Relaxed point defects in Ba2CaSeO6 (Fm-3m)

Each is one defect in a periodic cell, named by the atoms that it adds and removes. Nearby atoms may have rearranged, and its site needn't be the most stable one. Unless it was free, the lattice is the bulk crystal's, which may come from another functional.

Ba in place of one O atom (Ba13Ca6O35Se6, charge -2), loosely relaxed in r2SCAN:
60
Lattice="8.2033 4.1017 -4.1017 4.1017 -8.2033 -4.1017 -4.1017 -4.1017 -8.2033" pbc="T T T"
Se 8.07 -8.08 -16.106
Ba 6.184 -5.883 -14.276
O 2.328 -8.189 -12.34
Se 4.13 -8.154 -12.284
O 4.101 -6.368 -12.349
O 5.94 -8.142 -12.214
O 8.222 -5.958 -12.236
Ca 4.008 -4.167 -12.209
Se 8.297 -4.119 -12.062
O 6.134 -4.103 -12.011
O 3.785 -2.047 -12.012
O 4.078 -8.084 -10.502
O -0.154 -4.265 -10.469
O -0.181 -7.889 -10.314
Ba 6.174 -6.091 -10.261
O 8.302 -4.234 -10.251
O 3.732 0.161 -10.269
Ba 1.942 -10.026 -10.181
Ba 2.097 -2.059 -10.183
Ba 1.902 -6.21 -10.129
O 4.146 -4.123 -9.917
Ba 6.258 -2.214 -9.806
Ba -2.06 -5.734 -8.625
Ca 4.151 -8.155 -8.274
O 10.481 -3.998 -8.254
Se 8.048 -0.097 -8.307
O 4.104 -5.921 -8.157
Se 4.165 -4.136 -8.152
O 1.975 -8.245 -8.063
O 5.99 -4.222 -8.105
O 2.378 -4.022 -8.134
Ca 0.219 -3.924 -8.143
O 4.21 -2.283 -8.13
O 0.051 -1.75 -8.121
Ca 4.098 0.055 -8.122
O 8.284 -6.404 -8.027
Ca 8.275 -4.18 -8.05
O 8.179 -1.998 -7.977
O 6.258 -0.053 -7.998
O 0.299 -6.027 -7.721
O -1.603 -4.015 -7.025
O 8.319 0.128 -6.524
O 4.201 -4.11 -6.392
Ba 2.148 -1.96 -6.333
O 4.467 -8.359 -6.135
Ba 2.227 -6.256 -6.112
Ba 6.148 -6.235 -6.128
Ba 6.219 -2.055 -6.096
Ba 6.349 2.113 -6.118
O 8.29 -4.138 -5.859
O 4.27 0.175 -5.898
O 1.963 -4.199 -4.567
O -0.107 -2.218 -4.485
O 4.179 -1.775 -4.348
O 2.358 0.084 -4.298
Ca 4.211 -4.112 -4.212
Se 4.157 0.035 -4.128
O 4.124 -6.293 -3.994
O 5.908 -0.056 -3.943
Ba 2.008 -2.232 -3.159

Ba in place of one O atom (Ba13Ca6O35Se6, charge -4), loosely relaxed in r2SCAN:
60
Lattice="8.2033 4.1017 -4.1017 4.1017 -8.2033 -4.1017 -4.1017 -4.1017 -8.2033" pbc="T T T"
Se 8.071 -8.156 -16.072
Ba 6.198 -5.881 -14.31
O 2.325 -8.202 -12.41
O 4.108 -6.351 -12.419
Se 4.116 -8.139 -12.295
O 8.216 -5.915 -12.338
O 5.937 -8.11 -12.196
Ca 4.084 -4.144 -12.223
O 6.205 -4.13 -12.005
Se 8.269 -4.124 -12.017
O 3.828 -2.027 -11.96
O 3.979 -7.992 -10.538
O -0.202 -7.813 -10.337
Ba 6.134 -6.116 -10.25
O 8.283 -4.37 -10.266
O 3.612 0.078 -10.27
Ba 1.932 -9.924 -10.212
Ba 1.988 -2.171 -10.155
Ba 1.746 -6.052 -10.128
O 4.112 -4.093 -9.936
O -0.171 -4.207 -9.778
Ba 6.243 -2.191 -9.79
Ba -1.943 -5.738 -8.649
Se 8.116 -0.082 -8.351
Ca 4.095 -8.159 -8.319
O 4.057 -5.943 -8.258
O 10.485 -4.048 -8.307
O 5.982 -4.251 -8.161
Se 4.153 -4.175 -8.162
Ca 4.137 0.081 -8.18
O 8.359 -6.32 -8.083
Ca 8.278 -4.151 -8.066
O 2.374 -4.048 -8.111
O 4.212 -2.303 -8.101
O 0.051 -1.72 -8.064
O 1.94 -8.239 -8.017
O 8.238 -1.973 -7.98
O 6.292 -0.039 -7.952
Ca 0.216 -3.889 -7.613
O 0.181 -6.022 -7.306
O -1.837 -4.001 -6.939
O 8.431 0.211 -6.58
O 4.238 -4.253 -6.425
Ba 2.248 -1.866 -6.352
Ba 6.267 -6.386 -6.141
Ba 2.317 -6.305 -6.11
Ba 6.232 -2.08 -6.108
Ba 6.386 2.085 -6.108
O 4.247 0.241 -5.989
O 8.323 -4.167 -5.87
O 1.917 -4.175 -4.615
O -0.059 -2.227 -4.589
O 4.197 -2.015 -4.633
O 2.143 0.146 -4.485
Ca 4.201 -4.159 -4.249
Se 4.206 0.074 -4.244
O 6.037 -0.066 -4.148
O 4.09 -6.325 -3.913
Ba 2.124 -2.085 -3.246
O 0.388 -0.214 -2.063

Ba in place of one O atom (Ba13Ca6O35Se6, charge +3, atomic moments summing to 0.9 μB), loosely relaxed in r2SCAN:
60
Lattice="8.2033 4.1017 -4.1017 4.1017 -8.2033 -4.1017 -4.1017 -4.1017 -8.2033" pbc="T T T"
Ba 6.081 -6.093 -14.307
O 2.298 -8.17 -12.299
Se 4.108 -8.18 -12.303
O 5.921 -8.235 -12.304
O 4.147 -6.366 -12.304
O 8.009 -5.833 -12.313
Ca 4.104 -4.095 -12.285
O 6.382 -3.719 -12.337
O 3.945 -1.867 -12.283
O 4.114 -8.19 -10.495
O 8.172 -4.064 -10.489
O 4.099 0.04 -10.455
O -0.13 -4.175 -10.396
Ba 2.082 -6.166 -10.27
Ba 2.112 -2.033 -10.265
Ba 2.011 -10.134 -10.183
Ba 6.148 -6.184 -10.242
O -0.018 -8.153 -10.033
O 4.197 -4.135 -9.951
Ba 6.115 -2.304 -9.76
Ba -1.911 -5.078 -8.264
Se 8.105 -0.054 -8.306
O 1.804 -8.307 -8.196
Ca 4.083 -8.189 -8.227
Se -0.003 -8.139 -8.204
O 0.237 -6.324 -8.217
O 4.139 -5.951 -8.159
Ca 8.175 -4.158 -8.158
O 2.438 -4.117 -8.184
O 10.337 -4.005 -8.217
Se 12.009 -3.968 -8.185
Ca 0.484 -3.864 -8.205
O -0.049 -1.803 -8.192
O 8.152 -1.848 -8.198
O 6.32 -0.013 -8.199
Ca 4.071 0.052 -8.165
O 8.206 -6.405 -8.11
Se 4.173 -4.163 -8.13
O 5.975 -4.196 -8.074
O 4.158 -2.312 -8.104
O 8.206 0.014 -6.474
O 4.136 -4.144 -6.35
Ba 2.021 -6.15 -6.197
Ba 6.169 -6.096 -6.197
Ba 2.124 -1.958 -6.197
Ba 6.129 2.016 -6.169
O -0.234 -4.216 -6.057
Ba 6.165 -2.017 -6.054
O 4.174 -8.199 -5.93
O 8.225 -4.094 -5.902
O 4.144 0.044 -5.878
O 1.739 -4.183 -4.348
O -0.057 -2.333 -4.277
O 4.04 -6.317 -4.09
Ca 4.164 -4.104 -4.141
O 4.115 -1.82 -4.136
O 2.279 -0.017 -4.13
Se 4.096 0.003 -4.063
O 5.896 -0.012 -3.976
Ba 2 -2.338 -2.659

Ba in place of one O atom (Ba13Ca6O35Se6, charge -3, atomic moments summing to 0.9 μB), loosely relaxed in r2SCAN:
60
Lattice="8.2033 4.1017 -4.1017 4.1017 -8.2033 -4.1017 -4.1017 -4.1017 -8.2033" pbc="T T T"
Se 8.031 -8.134 -16.081
Ba 6.156 -5.928 -14.316
O 2.34 -8.211 -12.393
O 4.127 -6.353 -12.396
Se 4.13 -8.155 -12.287
O 8.185 -5.895 -12.334
O 5.947 -8.127 -12.199
Ca 4.109 -4.14 -12.235
Se 8.246 -4.072 -12.091
O 6.287 -4.044 -12.047
O 3.772 -2.029 -11.988
O 4.006 -8.019 -10.53
O 8.276 -4.276 -10.311
O 3.629 0.08 -10.267
Ba 1.959 -9.97 -10.2
O -0.146 -7.871 -10.166
Ba 6.157 -6.127 -10.245
Ba 1.827 -6.044 -10.181
Ba 1.991 -2.168 -10.166
O 4.145 -4.105 -9.936
O -0.198 -4.191 -9.822
Ba 6.218 -2.211 -9.799
Ba -2.052 -5.625 -8.653
Ca 4.068 -8.148 -8.314
O 10.452 -4.009 -8.278
Se 8.106 -0.073 -8.316
O 4.071 -5.939 -8.233
Ca 4.134 0.082 -8.179
O 1.876 -8.198 -8.105
O 8.358 -6.303 -8.137
O 5.986 -4.253 -8.132
Se 4.168 -4.175 -8.147
O 2.388 -4.06 -8.113
Ca 8.255 -4.146 -8.08
O 4.217 -2.313 -8.102
O 0.066 -1.746 -8.059
O 8.208 -1.968 -8.002
O 6.297 -0.034 -7.966
Ca 0.257 -3.932 -7.707
O 0.204 -6.193 -7.612
O -1.716 -4.046 -6.879
O 8.409 0.185 -6.542
O 4.221 -4.231 -6.397
Ba 2.242 -1.89 -6.336
Ba 6.249 -6.337 -6.167
O 4.376 -8.337 -6.146
Ba 2.298 -6.287 -6.102
Ba 6.226 -2.076 -6.091
Ba 6.355 2.098 -6.112
O 4.244 0.184 -5.995
O 8.328 -4.163 -5.868
O 1.968 -4.207 -4.527
O -0.072 -2.207 -4.511
O 4.228 -2.043 -4.532
O 2.125 0.143 -4.458
Ca 4.225 -4.174 -4.193
Se 4.214 0.076 -4.237
O 6.061 -0.062 -4.141
O 4.085 -6.325 -3.912
Ba 2.115 -2.099 -3.224

Ca in place of one O atom (Ba12Ca7O35Se6, charge +2), loosely relaxed in r2SCAN:
60
Lattice="8.2033 4.1017 -4.1017 4.1017 -8.2033 -4.1017 -4.1017 -4.1017 -8.2033" pbc="T T T"
Ba 6.289 -6.193 -14.409
O 5.887 -8.29 -12.356
O 2.249 -8.451 -12.264
Se 4.077 -8.302 -12.318
O 4.006 -6.51 -12.316
Ca 4.096 -4.237 -12.313
O 6.352 -4.141 -12.29
O 4.053 -1.99 -12.266
O 8.199 -5.897 -12.18
Se 8.14 -4.059 -12.25
Ca 1.814 -10.865 -12.041
O 4.115 -8.291 -10.502
O -0.084 -4.077 -10.453
O 8.162 -4.041 -10.46
O 4.581 0.277 -10.425
Ba 2.04 -6.205 -10.282
Ba 6.151 -6.185 -10.327
Ba 2.027 -2.124 -10.252
Ba 6.133 -2.077 -10.192
O 4.088 -4.134 -10.053
O 0.003 -8.229 -9.974
Ba 2.136 -10.075 -9.523
Se 4.122 -4.083 -8.264
O 5.954 -4.07 -8.299
O 4.09 -2.283 -8.294
Ca 4.151 -8.155 -8.231
O -0.147 -6.352 -8.21
O 8.213 -6.398 -8.245
O 4.132 -5.91 -8.247
Ca 0.229 -4.196 -8.188
O 2.326 -4.129 -8.224
Ca 8.247 -4.076 -8.236
O -0.042 -1.953 -8.21
O 8.235 -1.841 -8.223
Ca 4.095 -0.031 -8.224
Se 8.234 -0.047 -8.167
O 1.77 -8.043 -8.109
O 10.54 -4.192 -8.099
O 6.417 -0.028 -8.065
Ba 6.178 -5.988 -6.567
O 4.158 -4.045 -6.468
O 8.294 -0.092 -6.364
Ba 2.081 -6.141 -6.153
Ba 2.062 -2.061 -6.158
Ba 6.162 -2.07 -6.168
O 3.892 -8.465 -6.08
Ba 6.081 1.92 -6.07
O 8.15 -4.195 -5.931
O -0.094 -4.066 -5.916
O 4.087 -0.061 -5.908
O 4.021 -6.206 -4.44
Se 8.13 3.851 -4.317
O 1.824 -4.121 -4.153
Ca 4.093 -4.056 -4.145
O 4.073 -1.822 -4.057
O 2.272 0.001 -4.113
Se 4.081 -0.03 -4.098
O 5.89 -0.046 -4.058
O 0.07 -2.316 -4
Ba 2.054 -2.182 -2.125

Ca in place of one O atom (Ba12Ca7O35Se6, charge +4), loosely relaxed in r2SCAN:
60
Lattice="8.2033 4.1017 -4.1017 4.1017 -8.2033 -4.1017 -4.1017 -4.1017 -8.2033" pbc="T T T"
Ba 6.065 -6.105 -14.307
O 5.891 -8.24 -12.363
Ca 2.019 -10.809 -12.286
O 2.229 -8.521 -12.305
Se 4.087 -8.287 -12.324
O 3.957 -6.497 -12.319
Ca 4.056 -4.155 -12.298
O 6.352 -4.141 -12.311
O 4.018 -1.796 -12.303
O 8.191 -5.948 -12.248
Se 8.157 -4.106 -12.245
O 4.78 0.084 -10.833
O 4.093 -8.285 -10.503
O -0.096 -4.083 -10.459
O 8.148 -4.123 -10.461
Ba 6.118 -6.205 -10.355
Ba 2.06 -6.219 -10.284
Ba 1.956 -2.171 -10.236
Ba 6.17 -2.155 -10.214
O 4.057 -4.123 -10.056
O 0.052 -8.239 -9.957
Ba 2.134 -10.064 -9.665
O 8.22 -6.41 -8.28
O 4.118 -5.931 -8.258
Se 4.085 -4.095 -8.266
O 5.91 -4.045 -8.323
O 4.049 -2.295 -8.273
Ca 4.165 -8.181 -8.157
O -0.078 -6.402 -8.17
Ca 0.219 -4.241 -8.201
O 2.302 -4.154 -8.217
O 10.41 -4.171 -8.188
Se 12.087 -4.168 -8.205
Ca 8.173 -4.055 -8.243
O 0.036 -1.944 -8.22
O 8.195 -1.819 -8.235
Ca 4.076 -0.062 -8.184
Se 8.182 -0.019 -8.178
O 6.362 -0.01 -8.146
O 1.827 -8.144 -8.032
Ba 6.242 -5.964 -6.712
O 4.133 -4.113 -6.45
O 8.207 -0.069 -6.367
Ba 2.004 -6.081 -6.166
Ba 6.118 -2.076 -6.151
Ba 2.039 -2.064 -6.145
Ba 6.054 1.912 -6.094
O 8.165 -4.174 -5.932
O -0.09 -4.042 -5.924
O 4.107 -0.072 -5.925
O 3.871 -6.421 -4.108
O 1.786 -4.109 -4.13
Ca 4.062 -4.098 -4.126
O 4.083 -1.849 -4.064
Se 4.083 -0.051 -4.107
O 2.277 -0.026 -4.142
O 5.883 -0.046 -4.055
O 0.009 -2.276 -3.972
Ba 2.099 -2.197 -2.108
O 0.679 0.076 -1.482

Ca in place of one O atom (Ba12Ca7O35Se6, charge -2), loosely relaxed in r2SCAN:
60
Lattice="8.2033 4.1017 -4.1017 4.1017 -8.2033 -4.1017 -4.1017 -4.1017 -8.2033" pbc="T T T"
Se 8.158 -8.098 -16.306
Ba 6.159 -6.073 -14.385
O 2.352 -8.197 -12.381
O 4.162 -6.362 -12.354
Se 4.152 -8.171 -12.289
O 8.08 -5.827 -12.312
Ca 4.2 -4.131 -12.3
O 6.43 -3.819 -12.296
O 5.954 -8.163 -12.183
O 4.082 -1.992 -12.204
O 4.021 -8.083 -10.509
O 8.188 -4.11 -10.434
Ba 1.973 -6.085 -10.294
Ba 2.153 -2.048 -10.304
O 3.848 0.067 -10.336
Ba 2.007 -10.136 -10.184
Ba 6.177 -6.147 -10.21
O 0.02 -8.061 -9.985
O 4.206 -4.117 -9.964
O -0.7 -4.309 -9.818
Ba 6.136 -2.203 -9.786
Ca -1.932 -5.487 -8.389
Ca 4.049 -8.146 -8.258
Se 8.102 -0.064 -8.251
O 8.285 -6.275 -8.205
O 4.092 -5.928 -8.204
O 2.389 -4.088 -8.226
O 10.508 -4.073 -8.245
Ca 4.083 0.082 -8.175
O 1.808 -8.247 -8.139
Se 0.029 -8.128 -8.149
Se 4.158 -4.154 -8.147
O 5.969 -4.207 -8.076
Ca 8.257 -4.136 -8.137
O 4.155 -2.304 -8.109
O 8.175 -1.977 -8.064
O 0.075 -1.76 -8.123
O 0.194 -6.336 -8.039
Ca 0.299 -3.921 -8.012
O 6.258 -0.025 -7.999
O -1.388 -4.176 -6.798
O 8.311 0.06 -6.475
O 4.112 -4.17 -6.382
Ba 6.2 -6.248 -6.168
Ba 2.172 -1.962 -6.173
Ba 2.147 -6.211 -6.097
Ba 6.188 -2.033 -6.062
Ba 6.283 2.062 -6.11
O 4.138 -8.182 -6.027
O 8.347 -4.133 -5.883
O 4.21 0.077 -5.941
O 2.139 0.051 -4.361
O 1.997 -4.192 -4.319
O -0.07 -2.167 -4.291
O 4.166 -2.004 -4.299
Se 4.149 0.048 -4.173
Ca 4.22 -4.146 -4.137
O 6.12 -0.016 -4.083
O 4.078 -6.293 -4.036
Ba 2.031 -2.157 -2.802

Ca in place of one O atom (Ba12Ca7O35Se6, charge +3, atomic moments summing to 0.8 μB), loosely relaxed in r2SCAN:
60
Lattice="8.2033 4.1017 -4.1017 4.1017 -8.2033 -4.1017 -4.1017 -4.1017 -8.2033" pbc="T T T"
Ba 6.135 -6.146 -14.318
Ca 2.01 -10.846 -12.431
O 4.11 -1.881 -12.356
O 2.244 -8.525 -12.346
Se 4.083 -8.294 -12.315
O 5.875 -8.242 -12.298
O 3.954 -6.501 -12.304
Ca 4.075 -4.18 -12.31
O 6.357 -4.126 -12.302
O 8.185 -5.928 -12.23
Se 8.16 -4.086 -12.245
Se 3.975 -0.127 -12.218
O 4.041 -8.307 -10.497
O -0.114 -4.065 -10.453
O 8.159 -4.093 -10.464
Ba 6.13 -6.193 -10.361
O 4.07 -0.122 -10.417
Ba 2.061 -6.214 -10.267
Ba 2.015 -2.123 -10.234
Ba 6.142 -2.114 -10.201
O 4.069 -4.091 -10.057
O 0.031 -8.203 -9.953
Ba 2.027 -10.107 -9.73
O 8.257 -6.399 -8.287
O 4.141 -5.922 -8.306
O 10.49 -4.158 -8.309
Se 4.109 -4.089 -8.265
O 5.944 -4.026 -8.344
Ca 8.243 -4.046 -8.252
O 8.215 -1.817 -8.252
Ca 4.146 -8.195 -8.162
O -0.071 -6.383 -8.161
Ca 0.261 -4.236 -8.192
O 2.33 -4.159 -8.207
O 4.064 -2.307 -8.217
O 0.037 -1.949 -8.224
O 6.365 -0.025 -8.156
Se 8.183 -0.021 -8.197
O 1.822 -8.153 -8.076
Ca 4.06 -0.061 -8.147
Ba 6.245 -5.961 -6.781
O 4.168 -4.147 -6.446
O 8.217 -0.064 -6.389
Ba 6.139 -2.078 -6.161
Ba 2.119 -6.141 -6.124
Ba 2.038 -2.064 -6.137
Ba 6.108 1.945 -6.108
O -0.11 -4.048 -5.95
O 8.201 -4.17 -5.932
O 4.149 -0.071 -5.906
O 4.54 -8.044 -5.815
O 1.788 -4.093 -4.159
O 2.293 -0.011 -4.178
Ca 4.079 -4.084 -4.108
O 4.097 -1.839 -4.052
Se 4.104 -0.042 -4.106
O -0.014 -2.285 -4.023
O 5.901 -0.043 -4.023
O 4.025 -6.318 -3.897
Ba 2.06 -2.154 -2.112

Se in place of one O atom (Ba12Ca6O35Se7, charge +2), loosely relaxed in r2SCAN:
60
Lattice="8.2033 4.1017 -4.1017 4.1017 -8.2033 -4.1017 -4.1017 -4.1017 -8.2033" pbc="T T T"
Ba 6.044 -6.089 -14.257
O 2.278 -8.254 -12.295
Se 4.087 -8.239 -12.295
O 5.9 -8.244 -12.289
O 4.071 -6.417 -12.282
O 8.282 -5.946 -12.305
O 6.409 -4.223 -12.289
Ca 4.146 -4.123 -12.285
Se 8.196 -4.13 -12.312
O 4.747 -1.891 -12.313
O 4.091 -8.246 -10.477
O 0.057 -4.101 -10.499
O 8.227 -4.128 -10.49
O 3.82 0.105 -10.537
Ba 2.084 -6.172 -10.268
Ba 6.157 -6.209 -10.257
Ba 2.086 -10.182 -10.163
Ba 2.043 -2.077 -10.209
O -0.005 -8.229 -10.032
O 4.154 -4.12 -10.001
Ba 6.262 -2.273 -9.993
Ca 4.109 -8.191 -8.185
O 1.807 -8.144 -8.226
O -0.104 -6.381 -8.213
O 8.184 -6.374 -8.192
O 4.122 -5.936 -8.191
Se -2.336 -4.572 -8.179
O 10.345 -4.287 -8.215
Ca 0.242 -4.102 -8.232
O 2.346 -4.115 -8.21
Se 4.132 -4.128 -8.185
Ca 8.153 -4.121 -8.173
Se 11.945 -3.767 -8.201
O 4.14 -2.306 -8.193
O -0.028 -1.875 -8.206
O 8.25 -1.828 -8.178
Ca 4.095 -0.018 -8.214
O 6.381 -0.034 -8.229
O 5.939 -4.162 -8.139
O 4.111 -4.118 -6.386
O 8.207 0.023 -6.403
Ba 1.95 -6.081 -6.246
Ba 6.19 -6.114 -6.227
Ba 2.068 -2.021 -6.157
Ba 6.127 2.012 -6.212
Ba 6.17 -2.019 -6.131
O 3.854 -8.091 -5.862
O -0.016 -4.104 -5.937
O 8.197 -4.128 -5.902
O 4.112 0.026 -5.921
O 1.811 -4.098 -4.165
O 3.801 -6.199 -4.099
Se -0.006 -4.105 -4.13
Ca 4.136 -4.018 -4.14
O -0.027 -2.274 -4.123
O 4.197 -1.787 -4.133
O 2.304 -0.032 -4.078
Se 4.135 0.027 -4.102
O 5.965 0.083 -4.12
Ba 2.162 -2.237 -2.31

Se in place of one O atom (Ba12Ca6O35Se7, charge -2), loosely relaxed in r2SCAN:
60
Lattice="8.2033 4.1017 -4.1017 4.1017 -8.2033 -4.1017 -4.1017 -4.1017 -8.2033" pbc="T T T"
Ba 6.17 -6.178 -14.367
O 2.301 -8.245 -12.289
Se 4.126 -8.229 -12.29
O 4.082 -6.415 -12.284
O 8.192 -5.907 -12.289
Ca 4.114 -4.162 -12.316
O 6.395 -4.089 -12.316
O 3.885 -2.052 -12.32
O 5.93 -8.163 -12.243
O 4.1 -8.213 -10.474
O 0.108 -4.131 -10.507
O 8.182 -4.103 -10.491
Ba 2.077 -6.198 -10.276
Ba 6.174 -6.173 -10.276
Ba 2.101 -2.019 -10.297
O 3.888 0.002 -10.263
Ba 2.011 -10.216 -10.178
Ba 6.123 -2.09 -10.226
O 0.004 -8.192 -10.022
O 4.161 -4.128 -10.025
Se 0.011 -8.193 -8.203
O 1.819 -8.216 -8.214
Ca 4.11 -8.211 -8.227
O 0.064 -6.402 -8.208
O 8.21 -6.418 -8.21
O 4.173 -5.93 -8.221
Se -2.046 -4.091 -8.233
Ca 0.389 -4.113 -8.204
O 2.436 -4.116 -8.197
Se 4.182 -4.109 -8.206
O 5.95 -4.107 -8.211
Ca 8.093 -4.111 -8.205
O 10.153 -4.113 -8.201
Se 11.998 -4.103 -8.214
O 4.163 -2.29 -8.188
O 0.105 -1.809 -8.185
O 8.181 -1.826 -8.214
Ca 4.114 -0.001 -8.154
O 6.394 0 -8.226
O 4.176 -4.095 -6.386
O 8.195 -0.029 -6.41
Ba 6.15 -6.109 -6.207
O 3.856 -8.211 -6.115
Ba 2.065 -6.201 -6.115
Ba 2.076 -2.04 -6.119
Ba 6.174 -2.039 -6.143
Ba 6.169 2.049 -6.141
O 0.061 -4.109 -5.916
O 8.208 -4.105 -5.899
O 4.08 -0.033 -5.901
O 5.93 -0.075 -4.154
O 3.86 -6.2 -4.105
Se 0.01 -4.115 -4.125
O 1.818 -4.104 -4.102
Ca 4.11 -4.089 -4.105
O 0.006 -2.295 -4.124
O 4.098 -1.842 -4.102
O 2.301 -0.025 -4.068
Se 4.125 -0.026 -4.087
Ba 2.011 -2.136 -2.098

Se in place of one O atom (Ba12Ca6O35Se7, charge +1, atomic moments summing to 0.8 μB), loosely relaxed in r2SCAN:
60
Lattice="8.2033 4.1017 -4.1017 4.1017 -8.2033 -4.1017 -4.1017 -4.1017 -8.2033" pbc="T T T"
Ba 6.051 -6.094 -14.267
O 2.273 -8.257 -12.3
Se 4.083 -8.242 -12.291
O 5.894 -8.241 -12.27
O 4.072 -6.412 -12.281
O 8.272 -5.953 -12.287
O 6.427 -4.204 -12.297
Ca 4.161 -4.099 -12.291
Se 8.224 -4.136 -12.311
O 4.771 -1.872 -12.313
O 4.079 -8.248 -10.478
O 0.067 -4.112 -10.5
O 8.232 -4.135 -10.483
O 3.773 0.127 -10.448
Ba 2.095 -6.182 -10.281
Ba 6.162 -6.208 -10.264
Ba 2.067 -10.217 -10.183
Ba 2.041 -2.047 -10.228
O 0.016 -8.255 -10.037
O 4.153 -4.105 -10.013
Ba 6.264 -2.247 -10.044
O 1.833 -8.216 -8.23
Ca 4.114 -8.201 -8.186
O 0.009 -6.427 -8.229
O 8.177 -6.38 -8.188
O 4.115 -5.928 -8.216
Se -2.279 -4.517 -8.167
O 10.247 -4.18 -8.215
Ca 0.247 -4.12 -8.23
O 2.347 -4.101 -8.222
Se 4.126 -4.121 -8.195
Ca 8.108 -4.123 -8.169
Se 11.909 -3.811 -8.199
O 4.142 -2.302 -8.193
O -0.017 -1.874 -8.208
O 8.227 -1.824 -8.169
Ca 4.096 -0.017 -8.211
O 6.385 -0.025 -8.224
O 5.922 -4.155 -8.149
O 4.104 -4.118 -6.392
O 8.199 0.029 -6.397
Ba 1.962 -6.104 -6.225
Ba 6.159 -6.138 -6.217
Ba 6.136 2.039 -6.193
Ba 2.063 -2.026 -6.146
Ba 6.167 -2.013 -6.118
O 3.817 -8.062 -5.947
O -0.003 -4.108 -5.93
O 8.192 -4.127 -5.896
O 4.115 0.021 -5.915
O 1.813 -4.102 -4.152
O 3.794 -6.215 -4.095
Se -0.001 -4.104 -4.123
Ca 4.126 -4.041 -4.139
O -0.019 -2.282 -4.125
O 4.203 -1.795 -4.133
O 2.312 -0.041 -4.081
Se 4.142 0.022 -4.1
O 5.973 0.082 -4.121
Ba 2.173 -2.239 -2.28

Se in place of one O atom (Ba12Ca6O35Se7, charge -1, atomic moments summing to 0.8 μB), loosely relaxed in r2SCAN:
60
Lattice="8.2033 4.1017 -4.1017 4.1017 -8.2033 -4.1017 -4.1017 -4.1017 -8.2033" pbc="T T T"
Ba 6.139 -6.153 -14.342
O 2.302 -8.247 -12.286
Se 4.125 -8.222 -12.286
O 5.931 -8.167 -12.255
O 4.084 -6.402 -12.283
O 8.194 -5.911 -12.301
Ca 4.107 -4.117 -12.311
O 6.393 -4.083 -12.318
O 3.855 -1.949 -12.309
O 4.108 -8.209 -10.465
O 0.094 -4.135 -10.505
O 8.19 -4.105 -10.492
O 3.856 -0.008 -10.367
Ba 2.085 -6.195 -10.279
Ba 6.17 -6.176 -10.274
Ba 2.068 -2.047 -10.269
Ba 2.059 -10.192 -10.166
Ba 6.159 -2.114 -10.203
O 0.01 -8.201 -10.027
O 4.161 -4.12 -10.023
Se 0.013 -8.195 -8.206
O 1.823 -8.215 -8.208
Ca 4.115 -8.206 -8.187
O 0.057 -6.4 -8.213
O 8.212 -6.416 -8.21
O 4.176 -5.928 -8.212
Se -2.09 -4.093 -8.223
Ca 0.362 -4.112 -8.204
O 2.425 -4.117 -8.197
Se 4.181 -4.11 -8.205
O 5.96 -4.106 -8.211
Ca 8.123 -4.111 -8.205
O 10.222 -4.122 -8.193
Se 11.99 -4.11 -8.206
O 4.162 -2.293 -8.196
O 0.093 -1.81 -8.181
O 8.189 -1.825 -8.212
Ca 4.108 -0.006 -8.198
O 6.392 0.001 -8.233
O 4.177 -4.103 -6.388
O 8.195 -0.016 -6.406
Ba 6.185 -6.089 -6.227
Ba 6.139 2.025 -6.163
Ba 2.05 -6.178 -6.138
Ba 2.084 -2.037 -6.122
Ba 6.17 -2.041 -6.139
O 3.832 -8.217 -6.022
O 0.055 -4.105 -5.917
O 8.212 -4.105 -5.9
O 4.083 -0.032 -5.913
O 3.834 -6.294 -4.1
Se 0.012 -4.112 -4.123
O 1.823 -4.11 -4.104
Ca 4.115 -4.129 -4.11
O 0.01 -2.29 -4.116
O 4.107 -1.851 -4.106
O 5.931 -0.061 -4.149
O 2.302 -0.03 -4.067
Se 4.125 -0.03 -4.093
Ba 2.059 -2.152 -2.125

Se in place of one Ba atom (Ba11Ca6O36Se7, charge +2), loosely relaxed in r2SCAN:
60
Lattice="8.2033 4.1017 -4.1017 4.1017 -8.2033 -4.1017 -4.1017 -4.1017 -8.2033" pbc="T T T"
Ba 6.136 -6.196 -14.331
O 8.459 -6.204 -12.556
O 5.9 -8.157 -12.37
O 2.31 -8.137 -12.394
O 4.117 -6.341 -12.37
Se 4.083 -8.187 -12.345
O 6.448 -4.198 -12.322
Ca 4.089 -4.11 -12.315
O 4.101 -1.76 -12.231
O 4.143 -8.143 -10.562
O 8.202 -4.202 -10.569
O -0.006 -4.102 -10.47
Ba 2.084 -6.142 -10.316
Ba 1.996 -2.101 -10.263
Ba 6.099 -6.164 -10.229
Ba 6.107 -2.087 -10.24
O 4.344 0.214 -10.236
O -0.02 -8.108 -9.983
O 4.101 -4.12 -10.042
O 6.134 0.209 -8.453
Ca 4.03 -8.266 -8.363
O -2.338 -4.125 -8.319
O 0.043 -1.766 -8.285
O 1.76 -8.103 -8.201
Se 0.008 -7.987 -8.232
O 8.199 -6.387 -8.207
O 4.1 -5.958 -8.225
Se 4.088 -4.151 -8.213
O 2.267 -4.134 -8.213
O 5.917 -4.122 -8.229
Ca 8.19 -4.114 -8.215
Ca -0.069 -3.965 -8.164
O 4.095 -2.352 -8.219
O 8.1 -1.759 -8.225
O -0.089 -6.273 -8.137
O 10.55 -4.109 -8.133
Ca 3.876 -0.245 -7.98
O 8.093 0 -6.47
O 4.093 -4.139 -6.393
Ba 2.096 -6.108 -6.226
Ba 6.19 -6.112 -6.18
Ba 1.989 -2.079 -6.149
Ba 6.142 -2.111 -6.117
Ba 6.103 2.011 -6.147
O 4.017 -8.289 -6.049
O 8.223 -4.057 -5.986
O 0.084 -4.123 -5.891
O 4.094 -0.004 -5.873
Se -2.718 -2.746 -5.495
Se 4.113 -8.197 -4.332
O 4.082 -6.445 -4.212
Ca 4.228 -4.166 -4.057
Se 0.183 -4.097 -4.131
O 0.074 -2.337 -4.107
O 4.092 -1.831 -4.087
O 2.266 -0.012 -4.092
Se 4.088 -0.011 -4.073
O 5.917 0.005 -4.104
O 1.908 -4.174 -4.045
Ba 2.098 -1.999 -2.114
